Tetragonal LaRuP from first principles

This crystal was modelled from SrRuP (P4/nmm; itself a constructed crystal) by replacing Sr by La.

r2SCAN: meta-GGA DFT (our DFT code), gave the structure
PBEsol: plane-wave DFT (our DFT code), relaxed for itself
MACE-MPA-0: machine-learned potential, relaxed for itself
GAM: plane-wave DFT (VASP), relaxed for itself

Computing times, on virtual CPUs of a shared AMD EPYC server
Method | k-points | One run
r2SCAN (our DFT code) | 9×9×4 | 30 s on 1 CPU
PBEsol (our DFT code) | 9×9×4 | 18 s on 1 CPU
GAM (VASP) | 9×9×4 | not given
HSE06 (our DFT code) | 7×7×3 | 52 s on 2 CPUs
HISS (our DFT code) | 7×7×3 | 52 s on 2 CPUs
MACE-MPA-0 | n/a | under 1 s on 1 CPU
PBEsol+DMFT (w2dynamics) | 8×8×4 | not given
One run is the wall time to compute the 6-atom cell from scratch, at fixed geometry with those k-points, plus any analysis of its bands, orbitals and charges, which differs between methods. DMFT's k-points and times are for primitive cells, which can have fewer atoms, and one run covers its bands and all the iterations of its loop.

The formation energy's elemental references include orthorhombic P. GAM is a nonseparable gradient functional of the Minnesota family, made for molecules, including those with transition metals. The density of states is a broadened average over interpolated bands, and can be 20% or more from the value at the Fermi level itself.

The crystal is tetragonal (P4/nmm). Its primitive cell in POSCAR format:
LaRuP
1.0
4.0153 0 0
0 4.0153 0
0 0 8.3492
P La Ru
2 2 2
Direct
0.5 0 0.853
0 0.5 0.147
0.5 0 0.2949
0 0.5 0.7051
0 0 0
0.5 0.5 0

Property | r2SCAN | PBEsol | MACE-MPA-0 | GAM
Formation energy (eV/atom) | −1.115 | −1.052 | −1.020 | −0.848
Volume per atom (Å³) | 22.44 | 20.84 | 21.64 | 22.05
Bulk modulus (GPa) | n/a | 55 | 58 | n/a
Density of states at E_F (states/eV per atom) | 0.28 | 0.23 | n/a | 0.40
Shear modulus (GPa) | n/a | 43 | 34 | n/a
Debye temperature from elasticity (K) | n/a | 292 | 264 | n/a
Highest phonon at Γ (cm⁻¹) | n/a | 356 | 308 | n/a

It has no band gap in r2SCAN, and the states at the Fermi level are mainly La d and Ru d. It has none in HSE06 or HISS either. LDA in the program GPAW has no result, as it didn't converge within the allowed steps. SCAN in the program GPAW has no result, as it didn't converge within the allowed steps. Dynamical mean-field theory (PBEsol+DMFT in w2dynamics; U = 4.7 eV and J = 0.62 eV on Ru d; a static U of 2 eV on P p; no 4f states) describes the paramagnet at 600 K. Such results depend on U and J, and some true Mott insulators stay metals. The paramagnet is a Fermi liquid. It has a mass enhancement of 1.0 and no large unscreened d moment.

At 0 K, r2SCAN finds no imaginary vibration in a supercell of 108 atoms.